Relaxed structures: Pm-3m LaCd(110) on P63/mmc Nb2GaC(0001)

4 cells of LaCd(110) on 10 of Nb2GaC(0001), with [1-10] along [1-100]; the film is strained by +0.1% and −2.0% in the plane and +0.8% along its normal. The learned potential PET-MAD placed the film on the substrate, for up to three pairs of terminations. DFT then relaxed up to 6 Å on each side of the interface, with the rest of the substrate held and the rest of the film rigid, and the same atoms of each slab alone.

The interface (20 C, 20 Cd, 20 Ga, 20 La and 40 Nb atoms), relaxed in r2SCAN+rVV10:
120
Lattice="0 5.4146 0 -15.6308 0 0 0 0 38.4" pbc="T T F"
Ga -15.627 1.801 6.711
Ga -12.501 1.801 6.711
Ga -9.375 1.801 6.711
Ga -6.249 1.801 6.711
Ga -3.123 1.801 6.711
Ga -14.064 4.508 6.711
Ga -10.938 4.508 6.711
Ga -7.812 4.508 6.711
Ga -4.686 4.508 6.711
Ga -1.56 4.508 6.711
Nb -14.07 0.902 8.813
Nb -10.944 0.902 8.813
Nb -7.817 0.902 8.813
Nb -4.691 0.902 8.813
Nb -1.565 0.902 8.813
Nb -12.507 3.61 8.813
Nb -9.38 3.61 8.813
Nb -6.254 3.61 8.813
Nb -3.128 3.61 8.813
Nb -0.002 3.61 8.813
C -12.508 0 10.037
C -9.382 0 10.037
C -6.256 0 10.037
C -3.129 0 10.037
C -0.003 0 10.037
C -14.071 2.707 10.037
C -10.945 2.707 10.037
C -7.819 2.707 10.037
C -4.692 2.707 10.037
C -1.566 2.707 10.037
Nb -12.507 1.805 11.262
Nb -9.381 1.805 11.262
Nb -6.255 1.805 11.262
Nb -3.129 1.805 11.262
Nb -0.003 1.805 11.262
Nb -14.07 4.512 11.262
Nb -10.944 4.512 11.262
Nb -7.818 4.512 11.262
Nb -4.692 4.512 11.262
Nb -1.566 4.512 11.262
Ga -14.068 0.902 13.424
Ga -10.941 0.902 13.424
Ga -7.815 0.902 13.424
Ga -4.689 0.902 13.424
Ga -1.563 0.902 13.424
Ga -12.505 3.61 13.424
Ga -9.378 3.61 13.424
Ga -6.252 3.61 13.424
Ga -3.126 3.61 13.424
Ga 0 3.61 13.424
Nb -12.494 1.808 15.58
Nb -3.139 1.808 15.58
Nb -0.001 1.777 15.556
Nb -9.371 1.851 15.609
Nb -6.262 1.851 15.609
Nb -14.06 4.494 15.57
Nb -10.929 4.53 15.599
Nb -4.703 4.53 15.599
Nb -1.573 4.494 15.57
Nb -7.817 4.551 15.619
C -14.069 2.669 16.794
C -10.938 2.739 16.843
C -4.695 2.739 16.842
C -1.564 2.669 16.794
C -12.509 5.412 16.82
C -3.124 5.412 16.82
C -0.001 5.377 16.796
C -9.382 0.061 16.857
C -6.251 0.06 16.856
C -7.816 2.773 16.877
Nb -14.09 0.855 17.996
Nb -10.974 0.941 18.02
Nb -4.659 0.941 18.019
Nb -1.543 0.854 17.996
Nb -7.816 0.978 18.047
Nb -12.526 3.604 18.015
Nb -3.107 3.603 18.015
Nb -0.001 3.551 17.973
Nb -9.39 3.693 18.074
Nb -6.242 3.692 18.074
Cd -11.591 4.812 20.536
Cd -7.814 4.759 20.549
Cd -4.034 4.814 20.536
Cd -15.628 4.932 20.494
La -13.661 2.174 20.816
La -1.964 2.177 20.817
La -9.735 2.021 20.873
La -5.892 2.022 20.872
La -13.654 5.388 23.358
La -1.972 5.388 23.358
Cd -3.911 2.75 23.53
Cd -11.716 2.75 23.53
Cd -7.813 2.752 23.519
La -9.754 5.413 23.454
La -5.873 5.413 23.454
Cd -15.628 2.729 23.555
La -13.675 2.442 26.214
La -9.767 2.442 26.214
La -5.859 2.442 26.214
La -1.952 2.442 26.214
Cd -15.629 5.149 26.214
Cd -11.721 5.149 26.214
Cd -7.813 5.149 26.214
Cd -3.905 5.149 26.214
La -13.678 5.144 28.895
La -9.77 5.144 28.895
La -5.863 5.144 28.895
La -1.955 5.144 28.895
Cd -15.625 2.441 29.142
Cd -11.717 2.441 29.142
Cd -7.809 2.441 29.142
Cd -3.901 2.441 29.142
Cd -15.626 5.146 31.568
Cd -11.719 5.146 31.568
Cd -7.811 5.146 31.568
Cd -3.903 5.146 31.568
La -13.676 2.435 31.804
La -9.768 2.435 31.804
La -5.861 2.435 31.804
La -1.953 2.435 31.804

The strained slab of Pm-3m LaCd(110) alone (20 Cd and 20 La atoms), relaxed in r2SCAN+rVV10:
40
Lattice="0 5.4146 0 -15.6308 0 0 0 0 25.6" pbc="T T F"
La -13.677 2.615 7.253
La -9.769 2.615 7.253
La -5.861 2.616 7.253
La -1.953 2.615 7.253
Cd -11.723 5.322 7.422
Cd -7.815 5.323 7.422
Cd -3.908 5.322 7.423
Cd -0.001 5.322 7.422
Cd -11.723 2.612 9.917
Cd -7.815 2.613 9.917
Cd -3.907 2.613 9.916
Cd 0 2.613 9.917
La -13.677 5.321 10.111
La -9.769 5.321 10.112
La -5.861 5.321 10.112
La -1.952 5.321 10.112
La -13.677 2.612 12.807
La -9.769 2.612 12.807
La -5.861 2.612 12.807
La -1.954 2.612 12.807
Cd -11.723 5.319 12.807
Cd -7.815 5.319 12.807
Cd -3.908 5.319 12.807
Cd 0 5.319 12.807
La -13.68 5.314 15.487
La -9.773 5.314 15.487
La -5.865 5.314 15.487
La -1.957 5.314 15.487
Cd -15.627 2.611 15.734
Cd -11.719 2.611 15.734
Cd -7.811 2.611 15.734
Cd -3.904 2.611 15.734
Cd -15.629 5.316 18.161
Cd -11.721 5.316 18.161
Cd -7.813 5.316 18.161
Cd -3.905 5.316 18.161
La -13.678 2.605 18.397
La -9.771 2.605 18.397
La -5.863 2.605 18.397
La -1.955 2.605 18.397

The interface (20 C, 20 Cd, 20 Ga, 20 La and 40 Nb atoms), relaxed in r2SCAN+rVV10:
120
Lattice="0 5.4146 0 -15.6308 0 0 0 0 38.4" pbc="T T F"
Nb -15.628 1.804 6.809
Nb -12.502 1.804 6.809
Nb -9.376 1.804 6.809
Nb -6.25 1.804 6.809
Nb -3.123 1.804 6.809
Nb -14.065 4.512 6.809
Nb -10.939 4.512 6.809
Nb -7.813 4.512 6.809
Nb -4.686 4.512 6.809
Nb -1.56 4.512 6.809
C -14.065 2.706 7.972
C -10.939 2.706 7.972
C -7.813 2.706 7.972
C -4.686 2.706 7.972
C -1.56 2.706 7.972
C -15.628 5.413 7.972
C -12.502 5.413 7.972
C -9.376 5.413 7.972
C -6.25 5.413 7.972
C -3.123 5.413 7.972
Nb -14.064 0.903 9.183
Nb -10.938 0.903 9.183
Nb -7.811 0.903 9.183
Nb -4.685 0.903 9.183
Nb -1.559 0.903 9.183
Nb -15.627 3.61 9.183
Nb -12.501 3.61 9.183
Nb -9.375 3.61 9.183
Nb -6.248 3.61 9.183
Nb -3.122 3.61 9.183
Ga -12.505 1.805 11.345
Ga -9.378 1.805 11.345
Ga -6.252 1.805 11.345
Ga -3.126 1.805 11.345
Ga 0 1.805 11.345
Ga -14.068 4.512 11.345
Ga -10.941 4.512 11.345
Ga -7.815 4.512 11.345
Ga -4.689 4.512 11.345
Ga -1.563 4.512 11.345
Nb -14.067 0.924 13.512
Nb -10.94 0.911 13.48
Nb -7.803 0.876 13.502
Nb -4.7 0.876 13.501
Nb -1.562 0.911 13.48
Nb -15.628 3.65 13.493
Nb -12.505 3.65 13.493
Nb -9.364 3.606 13.488
Nb -6.252 3.573 13.51
Nb -3.139 3.607 13.487
C -10.95 2.74 14.703
C -7.803 2.674 14.749
C -4.699 2.675 14.748
C -1.552 2.74 14.702
C -14.067 2.775 14.705
C -9.347 5.397 14.716
C -6.252 5.362 14.726
C -3.156 5.398 14.715
C -15.624 0.015 14.76
C -12.509 0.014 14.759
Nb -9.409 1.797 15.896
Nb -3.094 1.799 15.894
Nb -15.625 1.863 15.902
Nb -12.509 1.863 15.9
Nb -10.909 4.544 15.935
Nb -1.594 4.544 15.934
Nb -6.251 1.704 15.972
Nb -14.067 4.489 16.049
Nb -7.796 4.476 15.986
Nb -4.707 4.477 15.985
Ga -8.213 0.884 18.102
Ga -4.273 0.878 18.105
Ga -11.284 1.011 18.108
Ga -1.233 1.015 18.109
Ga -9.316 3.417 18.139
Ga -3.191 3.425 18.138
Ga -14.066 2.165 18.193
Ga -6.245 3.002 18.24
Ga -12.084 3.826 18.188
Ga -0.418 3.829 18.189
La -14.064 5.092 20.227
La -6.246 5.266 20.157
Cd -12.142 2.379 20.54
Cd -0.353 2.377 20.539
Cd -8.168 2.475 20.556
Cd -4.324 2.473 20.556
La -10.126 5.122 20.558
La -2.368 5.117 20.567
La -14.062 2.448 23.303
La -10.156 2.448 23.315
La -6.247 2.438 23.283
La -2.336 2.448 23.316
Cd -8.117 5.143 23.285
Cd -4.378 5.143 23.289
Cd -12.178 5.153 23.29
Cd -0.315 5.153 23.293
Cd -12.109 2.435 26.074
Cd -8.201 2.435 26.074
Cd -4.293 2.435 26.074
Cd -0.386 2.435 26.074
La -14.063 5.143 26.074
La -10.155 5.143 26.074
La -6.247 5.143 26.074
La -2.339 5.143 26.074
La -14.066 2.43 28.754
La -10.158 2.43 28.754
La -6.25 2.43 28.754
La -2.343 2.43 28.754
Cd -12.105 5.142 29.001
Cd -8.197 5.142 29.001
Cd -4.289 5.142 29.001
Cd -0.382 5.142 29.001
Cd -12.107 2.432 31.427
Cd -8.199 2.432 31.427
Cd -4.291 2.432 31.427
Cd -0.384 2.432 31.427
La -14.064 5.136 31.664
La -10.156 5.136 31.664
La -6.249 5.136 31.664
La -2.341 5.136 31.664
